Relaxed structures from a DFT study of interstitial H near the interface of Hf0.5Zr0.5O2/SiO2 on Si(001)

They can include metastable forms and reference structures, such as a clean host or a free molecule. Learned potentials proposed many of the starting structures, and made any amorphous part.

A periodic cell (H5Hf17O130Si122Zr16, charge +1), relaxed in r2SCAN:
290
Lattice="10.8885 0 0 0 10.8885 0 1.0861 -0.355 38.0228" pbc="T T T"
O 2.88 2.733 0.107
O 8.355 8.131 0.209
Si 4.056 3.861 0.289
Si 9.496 9.29 0.287
Si 1.619 1.74 0.429
Si 2.035 7.066 0.392
Si 4.135 9.397 0.429
Si 7.535 1.812 0.595
Si 9.201 3.6 0.621
Si 7.248 6.995 0.576
Si 2.857 0.062 1.624
Si 0.277 8.166 1.561
Si 8.515 0.038 1.736
Si 5.698 2.798 1.667
Si 3.058 5.474 1.726
Si 8.352 5.398 1.847
Si 5.66 8.221 1.775
Si 0.132 2.785 1.858
Si 4.297 1.393 2.99
Si 9.827 6.815 3.028
Si 1.561 9.548 3.017
Si 1.59 4.173 3.082
Si 4.369 6.815 3.144
Si 7.065 9.596 3.073
Si 9.816 1.317 3.208
Si 6.95 4.116 3.183
Si 5.657 0.048 4.404
Si 2.955 2.753 4.391
Si 2.94 8.202 4.403
Si 8.434 8.184 4.391
Si 0.285 -0.033 4.509
Si 8.376 2.719 4.459
Si 0.252 5.505 4.463
Si 5.67 5.482 4.555
Si 1.634 1.389 5.806
Si 7.008 1.38 5.804
Si 4.275 4.096 5.82
Si 9.761 4.108 5.792
Si 1.599 6.862 5.806
Si 7.085 6.853 5.823
Si 9.763 9.518 5.814
Si 4.312 9.558 5.78
Si 8.387 0.012 7.134
Si 0.239 2.744 7.15
Si 2.977 0.033 7.176
Si 5.661 2.747 7.157
Si 2.937 5.486 7.156
Si 8.419 5.466 7.18
Si 0.231 8.176 7.181
Si 5.688 8.207 7.156
Si 4.339 1.395 8.541
Si 9.741 1.377 8.495
Si 1.585 4.131 8.511
Si 7.023 4.1 8.516
Si 4.32 6.824 8.512
Si 1.594 9.545 8.518
Si 7.052 9.562 8.524
Si 9.768 6.824 8.555
Si 11.079 -0.006 9.849
Si 5.716 0.04 9.887
Si 8.369 2.722 9.87
Si 2.978 2.799 9.855
Si 5.672 5.461 9.882
Si 11.12 5.458 9.903
Si 2.973 8.194 9.875
Si 8.391 8.193 9.898
Si 1.584 1.395 11.094
Si 9.704 4.1 11.214
Si 1.605 6.836 11.238
Si 7.011 6.832 11.243
Si 4.374 9.551 11.215
Si 7.049 1.374 11.306
Si 4.339 4.119 11.292
Si 9.727 9.552 11.289
Si 2.988 0.099 12.422
Si 11.08 2.67 12.452
Si 2.984 5.528 12.624
Si 8.361 5.477 12.595
Si 5.699 8.198 12.649
Si 11.13 8.188 12.601
Si 8.349 -0.023 12.718
Si 5.699 2.742 12.679
Si 1.547 4.055 13.73
Si 1.688 9.622 13.768
Si 4.301 1.323 13.953
Si 9.805 1.341 13.95
Si 7.033 4.138 14.049
Si 9.751 6.83 13.957
Si 4.271 6.933 14.064
Si 7.016 9.499 14.175
Si 2.641 2.527 15.08
Si 10.959 5.198 15.095
Si 0.577 0.199 15.185
Si 8.75 2.989 15.208
Si 3.296 8.783 15.242
Si 5.866 5.782 15.328
Si 5.109 10.413 15.268
Si 8.25 7.863 15.475
O 1.588 1.403 15.641
O 9.868 4.098 15.715
O 7.073 6.779 15.797
H 0.866 5.826 16.174
O 3.076 3.347 16.419
O 8.186 2.216 16.538
O 11.213 10.259 16.586
H 5.384 -0.043 16.67
O 5.116 5.423 16.734
O 2.501 8.65 16.709
O 8.917 8.131 16.966
Si 1.295 9.364 17.549
O 6.476 3.574 17.932
Si 7.861 2.743 18.027
Si 2.594 3.398 17.959
O 10.026 5.934 17.986
O 1.067 3.989 18.077
Si 5.305 4.669 18.137
Si 9.79 7.526 18.197
O 11.231 8.258 18.251
O 9.223 3.497 18.54
O 2.673 1.915 18.577
Si 10.505 4.519 18.63
O 3.821 4.228 18.657
O 1.979 10.263 18.713
O 7.459 1.525 18.988
O 5.922 5.604 19.314
Si 2.065 0.772 19.52
O 9.004 7.748 19.636
O 11.449 1.278 19.897
O 6.65 10.101 19.992
O 10.746 4.787 20.207
Si 7.525 0.569 20.268
O 9.116 0.261 20.472
Si 6.361 5.221 20.822
O 2.93 0.606 20.877
Si 10.387 1.039 21.062
O 7.819 4.596 21.11
Si 9.2 8.02 21.223
Hf 5.988 8.819 21.306
O 5.285 4.167 21.468
O 6.338 6.692 21.533
O 10.377 8.988 21.571
O 7.066 1.239 21.66
O 3.26 5.766 21.707
Zr 9.733 4.494 21.805
O 10.03 2.426 21.905
O 4.138 8.251 21.955
O 7.85 8.598 22.04
O 9.351 6.63 22.109
O 2.837 3.157 22.189
Si 3.889 4.367 22.223
O 1.539 7.683 22.194
O 11.05 0.306 22.357
Si 3.01 7.186 22.416
O 5.406 10.283 22.589
Hf 3.13 1.057 22.776
Zr 0.68 9.241 23.138
O 11.3 4.812 23.174
Zr 7.58 6.65 23.347
O 2.574 9.987 23.308
Hf 6.574 0.867 23.54
O 4.881 1.947 23.59
O 1.594 1.829 23.781
O 3.84 4.583 23.891
O 6.452 5.022 23.853
Hf 10.431 1.564 23.957
O 8.405 1.984 24.022
O 8.854 4.887 23.965
O 3.329 7.19 24.094
O 5.869 7.616 24.101
Zr 4.433 9.203 24.145
Hf 1.841 3.838 24.207
O 11.471 7.845 24.724
Zr 10.429 6.037 24.766
O 8.716 7.472 24.832
O 10.613 10.645 24.777
O 6.251 10.157 24.902
Zr 7.511 3.628 25.036
Hf 5.022 5.935 25.019
O 3.714 0.331 25.119
O 10.978 3.087 25.299
O 1.385 5.48 25.51
O 6.567 1.687 25.564
Zr 4.525 2.223 25.749
O 2.685 3.029 25.964
O 5.585 4.037 25.976
Hf 2.148 7.32 26.058
O 3.704 8.765 26.077
O 6.692 6.291 26.366
O 3.77 6.038 26.577
O 8.619 9.747 26.581
O 9.77 5.995 26.656
Zr 6.82 -0.242 26.776
Hf 8.29 7.59 26.823
Hf 10.53 10.432 26.814
O 1.448 0.787 26.92
O 1.266 9.121 26.929
O 7.983 3.756 26.958
Zr 3.025 10.476 26.954
O 9.92 1.464 27.09
Hf 0.917 2.725 27.188
O 4.694 0.911 27.403
O 6.485 8.813 27.61
Zr 6.471 4.945 27.925
O 1.877 6.867 28.105
O 9.951 7.919 28.097
O 7.262 1.141 28.228
O 10.366 3.92 28.284
Hf 8.848 2.513 28.384
O 2.205 3.771 28.405
O 4.877 3.675 28.496
Zr 3.342 5.47 28.567
O 8.007 6.167 28.613
Hf 9.941 5.871 28.797
O 5.197 6.421 28.939
O 10.597 10.325 28.919
Zr 11.701 8.501 29.045
O 2.771 9.697 28.959
Zr 5.573 1.884 29.237
O 0.871 1.861 29.43
Hf 5.752 8.358 29.446
O 7.269 3.461 29.472
O 5.388 10.488 29.717
O 3.702 1.51 29.971
O 11.056 6.91 30.199
O 9.21 1.862 30.325
Hf 2.31 2.953 30.28
O 7.395 8.254 30.398
O 2.921 5.073 30.477
Zr 10.884 0.455 30.649
Hf 3.591 10.368 30.598
O 9.44 4.682 30.886
O 4.426 8.5 31.008
O 0.894 9.358 30.97
O 5.823 2.512 31.333
Zr 7.985 3.114 31.401
O 1.923 0.878 31.675
O 0.989 3.709 31.7
Si 7.739 8.437 31.959
Si 10.52 4.514 32.072
O 3.443 3.333 32.194
O 9.179 7.85 32.241
Hf 11.159 7.867 32.233
O 2.361 7.191 32.315
O 9.88 0.116 32.38
O 7.473 9.961 32.39
Si 4.777 2.535 32.581
O 6.984 4.75 32.57
Zr 2.449 5.152 32.567
O 7.788 1.682 32.724
O 11.182 5.817 32.744
O 6.566 7.595 32.777
O 3.099 9.826 32.775
Si 8.413 0.232 33.043
O 4.232 1.051 32.952
Hf 3.965 7.983 33.045
Si 2.685 0.472 33.073
O 4.737 6.014 33.144
O 9.754 3.564 33.173
H 6.568 4.077 33.205
Si 6.345 6.087 33.351
O 5.438 3.247 33.917
O 11.183 8.714 34.021
O 1.882 0.803 34.395
O 2.426 5.232 34.521
O 8.258 0.059 34.657
Si 9.961 3.446 34.84
O 7.125 5.997 34.75
O 3.343 7.67 34.903
O 11.493 2.906 35.175
O 8.757 2.516 35.346
O 9.585 4.933 35.346
O 3.478 2.537 35.382
O 9.251 7.509 35.37
Si 1.938 1.965 35.542
Si 5.101 2.764 35.491
Si 10.755 8.166 35.477
O 6.188 1.542 35.618
Si 2.418 6.484 35.558
Si 7.808 1.232 35.682
Si 8.494 6.111 35.654
O 11.79 6.976 35.834
O 5.454 3.808 36.683
O 10.837 9.256 36.701
O 1.878 1.277 36.999
O 2.881 5.92 37.001
O 8.17 0.79 37.173
O 7.913 5.989 37.151
H 5.874 9.61 37.239
H 10.745 3.681 37.306
O 4.147 7.902 37.959

A periodic cell (H5Hf17O130Si122Zr16, net moment 1 μB), relaxed in r2SCAN:
290
Lattice="10.8885 0 0 0 10.8885 0 1.0861 -0.355 38.0228" pbc="T T T"
O 2.822 2.764 0.141
O 8.295 8.159 0.186
Si 9.413 9.337 0.227
Si 7.445 2.146 0.336
Si 4.009 3.875 0.291
Si 1.589 1.738 0.419
Si 1.985 7.092 0.372
Si 4.108 9.412 0.417
Si 7.203 6.992 0.486
Si 9.317 3.657 0.626
Si 0.211 8.206 1.54
Si 2.832 0.072 1.617
Si 8.423 0.132 1.645
Si 5.614 2.801 1.687
Si 3.015 5.505 1.723
Si 5.638 8.219 1.739
Si 8.327 5.418 1.789
Si 0.154 2.779 1.892
Si 4.258 1.387 3.009
Si 9.777 6.838 2.999
Si 1.519 9.564 2.996
Si 7.042 9.631 3.011
Si 6.926 4.131 3.132
Si 1.585 4.189 3.094
Si 4.337 6.841 3.125
Si 9.75 1.328 3.164
Si 5.631 0.041 4.393
Si 8.336 2.74 4.433
Si 2.933 2.769 4.407
Si 0.21 5.523 4.441
Si 2.903 8.221 4.389
Si 8.398 8.213 4.363
Si 0.232 -0.018 4.478
Si 5.643 5.499 4.523
Si 1.585 1.401 5.788
Si 6.978 1.392 5.782
Si 4.264 4.113 5.812
Si 9.723 4.123 5.771
Si 1.564 6.873 5.786
Si 7.05 6.873 5.797
Si 9.73 9.531 5.796
Si 4.279 9.566 5.77
Si 8.357 0.027 7.119
Si 5.64 2.757 7.149
Si 11.09 2.76 7.136
Si 2.909 5.5 7.14
Si 5.653 8.215 7.145
Si 2.939 0.046 7.159
Si 8.385 5.484 7.161
Si 11.089 8.188 7.167
Si 4.306 1.407 8.526
Si 9.71 1.39 8.484
Si 1.557 4.142 8.496
Si 7 4.113 8.505
Si 4.289 6.835 8.502
Si 9.738 6.836 8.541
Si 1.565 9.556 8.505
Si 7.021 9.574 8.509
Si 11.051 0.007 9.838
Si 2.948 2.811 9.845
Si 5.686 0.052 9.875
Si 8.344 2.736 9.863
Si 5.644 5.471 9.872
Si 11.092 5.47 9.892
Si 2.945 8.207 9.866
Si 8.361 8.204 9.886
Si 1.557 1.406 11.085
Si 9.682 4.109 11.209
Si 1.579 6.846 11.228
Si 6.986 6.84 11.234
Si 4.349 9.561 11.208
Si 7.021 1.386 11.296
Si 4.312 4.129 11.284
Si 9.701 9.563 11.277
Si 2.961 0.109 12.414
Si 11.058 2.68 12.449
Si 2.959 5.539 12.617
Si 8.335 5.484 12.59
Si 5.676 8.207 12.643
Si 11.104 8.199 12.592
Si 8.324 -0.012 12.708
Si 5.673 2.753 12.672
Si 1.528 4.064 13.728
Si 1.664 9.631 13.762
Si 4.276 1.332 13.944
Si 9.781 1.347 13.945
Si 9.729 6.838 13.947
Si 7.009 4.143 14.048
Si 4.25 6.942 14.06
Si 6.998 9.506 14.169
Si 2.623 2.537 15.081
Si 10.936 5.206 15.089
Si 0.554 0.206 15.185
Si 8.726 2.99 15.21
Si 3.275 8.793 15.236
Si 5.844 5.79 15.33
Si 5.09 10.422 15.257
Si 8.237 7.87 15.474
O 1.563 1.414 15.627
O 9.843 4.107 15.697
O 7.054 6.79 15.783
H 0.842 5.837 16.166
O 3.066 3.344 16.42
O 8.176 2.213 16.54
O 11.2 10.269 16.586
H 5.364 -0.031 16.658
O 5.099 5.438 16.736
O 2.485 8.664 16.7
O 8.91 8.128 16.958
Si 1.285 9.379 17.555
O 6.476 3.593 17.903
Si 7.854 2.751 18.034
Si 2.589 3.399 17.967
O 10.025 5.938 17.983
O 1.064 3.996 18.069
Si 5.304 4.681 18.141
Si 9.782 7.528 18.201
O 11.222 8.265 18.241
O 9.224 3.501 18.523
O 2.67 1.917 18.583
Si 10.503 4.524 18.641
O 3.82 4.231 18.652
O 1.977 10.274 18.711
O 7.434 1.547 19
O 5.928 5.611 19.311
Si 2.072 0.776 19.543
O 8.995 7.758 19.629
O 11.456 1.278 19.912
O 6.646 10.112 19.995
O 10.751 4.789 20.209
Si 7.523 0.578 20.278
O 9.119 0.274 20.442
Si 6.385 5.235 20.822
O 2.943 0.604 20.889
Si 10.38 1.042 21.07
O 7.839 4.593 21.079
Si 9.21 8.029 21.221
Hf 6.002 8.836 21.333
O 5.306 4.182 21.462
O 6.374 6.708 21.522
O 10.408 8.979 21.538
O 7.083 1.237 21.676
O 3.278 5.771 21.696
Zr 9.742 4.495 21.825
O 10.031 2.432 21.9
O 4.152 8.255 21.926
O 7.876 8.624 22.047
O 9.353 6.634 22.093
O 2.875 3.155 22.19
Si 3.912 4.378 22.226
O 1.557 7.686 22.183
O 11.016 0.295 22.365
Si 3.029 7.193 22.409
O 5.399 10.306 22.602
Hf 3.169 1.056 22.801
Zr 0.691 9.236 23.137
O 11.322 4.809 23.166
O 2.58 9.985 23.302
Zr 7.603 6.665 23.363
Hf 6.592 0.872 23.57
O 4.911 1.965 23.613
O 1.606 1.823 23.756
O 6.478 5.034 23.843
O 3.857 4.606 23.885
Hf 10.444 1.558 23.975
O 8.423 1.984 24.028
O 8.876 4.888 23.954
O 3.351 7.207 24.082
O 5.888 7.633 24.087
Hf 1.865 3.833 24.204
Zr 4.44 9.214 24.16
O 11.49 7.839 24.711
Zr 10.448 6.029 24.778
O 8.745 7.474 24.834
O 10.635 10.642 24.786
O 6.266 10.161 24.914
Hf 5.049 5.941 25.018
O 3.729 0.332 25.103
Zr 7.529 3.63 25.055
O 11.004 3.086 25.291
O 1.412 5.477 25.5
O 6.594 1.687 25.581
Zr 4.554 2.218 25.79
O 2.711 3.021 25.945
O 5.601 4.039 25.959
Hf 2.163 7.319 26.058
O 3.721 8.764 26.08
O 6.724 6.273 26.352
O 3.782 6.044 26.557
O 8.638 9.746 26.583
O 9.801 5.992 26.657
Hf 8.315 7.582 26.839
Hf 10.54 10.441 26.834
Zr 6.834 10.634 26.803
O 1.471 0.786 26.91
O 1.276 9.119 26.923
O 8.009 3.744 26.961
Zr 3.035 10.47 26.963
O 9.944 1.47 27.103
Hf 0.932 2.723 27.196
O 4.729 0.868 27.4
O 6.524 8.786 27.613
Zr 6.504 4.917 27.933
O 1.896 6.863 28.096
O 9.963 7.914 28.11
O 7.301 1.126 28.24
O 10.402 3.918 28.258
O 2.249 3.749 28.387
Hf 8.888 2.502 28.454
O 4.911 3.626 28.462
Zr 3.356 5.46 28.549
O 8.032 6.162 28.598
Hf 9.963 5.854 28.823
O 5.215 6.386 28.908
O 2.783 9.693 28.946
O 10.615 10.33 28.927
Zr 0.83 8.507 29.05
Zr 5.62 1.867 29.267
O 0.915 1.858 29.426
Hf 5.773 8.314 29.447
O 7.298 3.458 29.468
O 5.42 10.453 29.714
O 3.736 1.484 29.955
O 11.084 6.917 30.197
O 9.261 1.873 30.346
Hf 2.358 2.941 30.279
O 2.929 5.072 30.449
O 7.377 8.147 30.437
Hf 3.618 10.346 30.591
Zr 10.889 0.479 30.665
O 9.548 4.675 30.795
O 4.421 8.454 30.965
O 0.916 9.353 30.971
O 5.834 2.515 31.323
Zr 7.92 3.24 31.484
O 1.976 0.855 31.684
O 1.047 3.68 31.711
Si 10.577 4.504 32.02
Si 7.71 8.39 31.998
O 3.489 3.343 32.169
O 7.082 4.951 32.152
Hf 11.167 7.853 32.216
O 2.401 7.203 32.333
O 9.176 7.847 32.271
O 7.459 9.949 32.318
O 9.874 0.098 32.377
Si 4.835 2.586 32.61
Zr 2.518 5.165 32.557
O 7.786 1.69 32.705
O 11.224 5.807 32.71
O 3.221 9.827 32.767
O 6.51 7.598 32.852
Si 8.385 0.224 32.989
O 4.287 1.096 32.985
O 4.737 5.942 33.041
Hf 4.067 7.946 33.027
Si 2.767 0.465 33.074
O 9.766 3.591 33.127
Si 6.384 5.945 33.183
O 5.45 3.306 33.939
O 11.198 8.713 34
O 1.946 0.763 34.4
O 2.443 5.215 34.521
O 8.19 -0.004 34.6
O 7.187 5.823 34.596
Si 9.996 3.406 34.785
O 3.42 7.635 34.892
O 11.532 2.881 35.134
O 8.847 2.403 35.256
O 9.272 7.433 35.308
O 3.503 2.524 35.419
O 9.611 4.857 35.378
Si 10.751 8.138 35.431
Si 1.969 1.945 35.523
Si 5.13 2.792 35.472
Si 2.449 6.481 35.529
Si 7.827 1.187 35.632
O 6.223 1.575 35.635
Si 8.488 6.036 35.557
O 11.829 6.997 35.821
O 5.435 3.816 36.71
O 10.787 9.246 36.651
O 1.859 1.27 36.996
O 2.877 5.925 36.998
O 8.23 0.71 37.123
O 7.867 6.015 37.058
H 5.836 9.631 37.228
H 10.886 3.772 37.331
H 8.064 3.072 37.626
O 4.095 7.935 37.966

A periodic cell (H5Hf17O130Si122Zr16, net moment 1 μB), relaxed in r2SCAN:
290
Lattice="10.8885 0 0 0 10.8885 0 1.0861 -0.355 38.0228" pbc="T T T"
O 2.896 2.752 0.063
O 8.335 8.099 0.163
Si 4.056 3.893 0.27
Si 9.467 9.274 0.267
Si 1.637 1.756 0.413
Si 2.015 7.068 0.387
Si 4.125 9.392 0.42
Si 7.528 1.815 0.583
Si 9.204 3.589 0.615
Si 7.232 6.98 0.584
Si 0.26 8.173 1.546
Si 2.856 0.07 1.607
Si 5.695 2.814 1.645
Si 8.503 0.032 1.716
Si 3.046 5.483 1.721
Si 0.141 2.781 1.847
Si 8.349 5.387 1.839
Si 5.647 8.218 1.769
Si 4.294 1.404 2.972
Si 9.818 6.817 3.017
Si 1.552 9.556 2.999
Si 1.587 4.173 3.078
Si 4.359 6.816 3.143
Si 7.061 9.592 3.063
Si 9.815 1.308 3.188
Si 6.941 4.116 3.176
Si 5.651 0.052 4.384
Si 8.373 2.714 4.43
Si 2.951 2.754 4.377
Si 0.244 5.508 4.449
Si 2.928 8.208 4.383
Si 8.428 8.182 4.378
Si 0.281 -0.034 4.494
Si 5.663 5.485 4.544
Si 1.629 1.389 5.791
Si 7.008 1.38 5.785
Si 4.271 4.094 5.808
Si 9.752 4.103 5.771
Si 1.594 6.865 5.79
Si 7.079 6.854 5.812
Si 9.76 9.515 5.8
Si 4.304 9.561 5.76
Si 8.383 0.011 7.114
Si 0.233 2.743 7.129
Si 5.66 2.744 7.138
Si 2.931 5.487 7.136
Si 5.68 8.209 7.135
Si 2.972 0.033 7.159
Si 8.414 5.462 7.161
Si 0.227 8.174 7.166
Si 4.335 1.394 8.525
Si 9.736 1.376 8.477
Si 1.579 4.13 8.493
Si 7.02 4.097 8.5
Si 4.314 6.825 8.494
Si 9.763 6.821 8.539
Si 1.591 9.543 8.502
Si 7.047 9.562 8.506
Si 11.075 -0.007 9.831
Si 2.972 2.797 9.836
Si 5.712 0.038 9.871
Si 8.366 2.72 9.853
Si 5.667 5.46 9.862
Si 11.115 5.456 9.887
Si 2.969 8.193 9.858
Si 8.385 8.189 9.879
Si 1.579 1.394 11.078
Si 9.701 4.096 11.202
Si 1.602 6.833 11.222
Si 7.007 6.828 11.228
Si 4.371 9.548 11.202
Si 7.045 1.372 11.291
Si 4.335 4.118 11.275
Si 9.723 9.55 11.27
Si 2.982 0.097 12.408
Si 11.077 2.666 12.441
Si 2.981 5.526 12.61
Si 8.355 5.472 12.582
Si 5.696 8.193 12.637
Si 11.125 8.185 12.585
Si 8.346 -0.026 12.702
Si 5.694 2.741 12.663
Si 1.546 4.052 13.72
Si 1.683 9.619 13.756
Si 4.295 1.323 13.938
Si 9.8 1.336 13.94
Si 9.748 6.826 13.941
Si 7.027 4.133 14.04
Si 4.268 6.931 14.055
Si 7.016 9.493 14.163
Si 2.64 2.526 15.075
Si 10.954 5.193 15.083
Si 0.573 0.193 15.178
Si 8.742 2.98 15.203
Si 3.292 8.784 15.233
Si 5.861 5.777 15.324
Si 5.108 10.412 15.25
Si 8.253 7.857 15.469
O 1.583 1.4 15.622
O 9.861 4.094 15.695
O 7.072 6.776 15.781
H 0.859 5.821 16.163
O 3.071 3.335 16.418
O 8.185 2.207 16.534
O 11.216 10.26 16.582
H 5.384 -0.042 16.651
O 5.116 5.425 16.733
O 2.502 8.659 16.701
O 8.923 8.117 16.957
Si 1.298 9.37 17.552
O 6.481 3.575 17.911
Si 7.862 2.737 18.029
Si 2.595 3.389 17.964
O 10.037 5.928 17.983
O 1.07 3.984 18.076
Si 5.31 4.667 18.138
Si 9.794 7.519 18.199
O 11.234 8.257 18.24
O 9.227 3.491 18.524
O 2.677 1.908 18.584
O 3.825 4.222 18.648
Si 10.508 4.513 18.641
O 1.984 10.265 18.715
O 7.447 1.527 18.991
O 5.928 5.596 19.315
Si 2.078 0.768 19.544
O 9.007 7.743 19.63
O 0.572 1.272 19.912
O 6.649 10.097 19.99
O 10.744 4.778 20.213
Si 7.529 0.561 20.271
O 9.125 0.259 20.438
Si 6.373 5.219 20.828
O 2.944 0.603 20.895
Si 10.382 1.033 21.066
O 7.828 4.583 21.095
Si 9.205 8.014 21.223
Hf 5.993 8.821 21.323
O 5.295 4.168 21.473
O 6.355 6.689 21.533
O 10.395 8.971 21.551
O 7.092 1.221 21.671
O 3.271 5.76 21.723
Zr 9.734 4.488 21.825
O 10.027 2.423 21.898
O 4.141 8.246 21.941
O 7.864 8.603 22.04
O 9.346 6.623 22.103
O 2.858 3.153 22.204
Si 3.907 4.365 22.245
O 1.546 7.674 22.197
O 11.017 0.291 22.366
Si 3.019 7.185 22.425
O 5.421 10.277 22.6
Hf 3.156 1.056 22.811
Zr 0.683 9.233 23.14
O 11.304 4.809 23.175
O 2.57 9.98 23.3
Zr 7.585 6.652 23.364
Hf 6.595 0.859 23.563
O 4.921 1.953 23.584
O 1.591 1.825 23.772
O 3.854 4.582 23.909
O 6.458 5.024 23.872
Hf 10.431 1.561 23.965
O 8.413 1.987 24.029
O 8.857 4.884 23.967
O 3.335 7.197 24.099
O 5.874 7.619 24.098
Hf 1.85 3.833 24.212
Zr 4.43 9.211 24.163
O 11.471 7.846 24.724
Zr 10.43 6.032 24.779
O 8.722 7.474 24.837
O 10.621 10.65 24.792
O 6.25 10.156 24.926
Hf 5.032 5.942 25.041
O 3.72 0.332 25.084
Zr 7.507 3.62 25.067
O 10.976 3.092 25.293
O 1.389 5.486 25.509
O 6.579 1.688 25.577
Zr 4.516 2.215 25.751
O 2.672 3.042 25.969
O 5.587 4.051 26.012
Hf 2.141 7.331 26.069
O 3.708 8.764 26.089
O 6.691 6.305 26.379
O 3.758 6.05 26.583
O 8.618 9.761 26.588
O 9.779 6.008 26.667
Zr 6.797 -0.236 26.81
Hf 8.293 7.604 26.837
Hf 10.521 10.453 26.831
O 1.446 0.801 26.937
O 1.255 9.131 26.938
O 7.991 3.759 26.979
Zr 3.032 10.496 26.952
O 9.924 1.484 27.115
Hf 0.91 2.738 27.186
O 4.746 0.87 27.414
O 6.53 8.802 27.659
Zr 6.477 4.936 27.94
O 1.854 6.864 28.11
O 9.944 7.932 28.118
O 7.292 1.142 28.253
O 10.382 3.933 28.274
O 2.213 3.763 28.409
Hf 8.867 2.521 28.45
O 4.864 3.701 28.542
Zr 3.339 5.469 28.562
O 8.011 6.179 28.615
Hf 9.942 5.873 28.812
O 5.185 6.421 28.94
O 10.59 10.342 28.941
Zr 11.7 8.52 29.048
O 2.772 9.685 28.961
Zr 5.587 1.888 29.228
O 0.876 1.867 29.454
O 7.27 3.469 29.481
Hf 5.76 8.328 29.473
O 5.404 10.458 29.747
O 3.711 1.491 29.958
O 11.045 6.936 30.218
Hf 2.33 2.946 30.276
O 9.219 1.884 30.37
O 2.878 5.098 30.476
O 7.326 8.12 30.529
Hf 3.597 10.359 30.59
Zr 10.861 0.483 30.668
O 9.501 4.667 30.82
O 4.415 8.467 31.022
O 0.892 9.365 30.985
O 5.809 2.556 31.334
Zr 7.9 3.205 31.472
O 1.953 0.868 31.69
O 1.009 3.676 31.721
Si 10.535 4.494 32.032
Si 7.699 8.382 32.069
O 3.45 3.353 32.184
Hf 11.142 7.859 32.207
O 7.157 4.948 32.31
O 9.161 7.838 32.326
O 9.842 0.098 32.393
O 2.344 7.213 32.355
O 7.43 9.928 32.426
Zr 2.448 5.158 32.546
Si 4.804 2.603 32.608
O 7.746 1.682 32.728
O 11.181 5.799 32.722
O 3.18 9.846 32.799
Si 8.369 0.231 33.031
O 4.262 1.115 33.005
O 4.695 5.951 33.032
O 6.555 7.567 32.99
Hf 3.98 7.981 33.044
Si 2.737 0.492 33.079
O 9.748 3.561 33.15
Si 6.305 5.944 33.166
O 5.418 3.332 33.945
O 11.178 8.726 34.01
O 1.91 0.784 34.402
O 2.416 5.209 34.522
O 8.218 0.064 34.657
Si 9.962 3.404 34.797
O 7.005 5.778 34.816
O 3.378 7.624 34.916
O 11.478 2.869 35.164
O 8.738 2.524 35.339
O 9.612 4.902 35.334
O 9.224 7.477 35.32
O 3.456 2.562 35.41
Si 10.75 8.166 35.442
Si 1.936 1.949 35.537
Si 5.076 2.794 35.465
H 6.427 5.339 35.484
Si 2.408 6.462 35.544
O 6.162 1.577 35.641
Si 7.778 1.243 35.67
Si 8.57 6.069 35.68
O 11.775 6.971 35.815
O 5.454 3.886 36.643
O 10.793 9.24 36.679
O 1.875 1.268 37.001
O 2.849 5.913 37.006
O 7.889 5.966 37.128
O 8.151 0.801 37.163
H 5.87 9.595 37.229
H 10.747 3.683 37.304
O 4.141 7.892 37.948
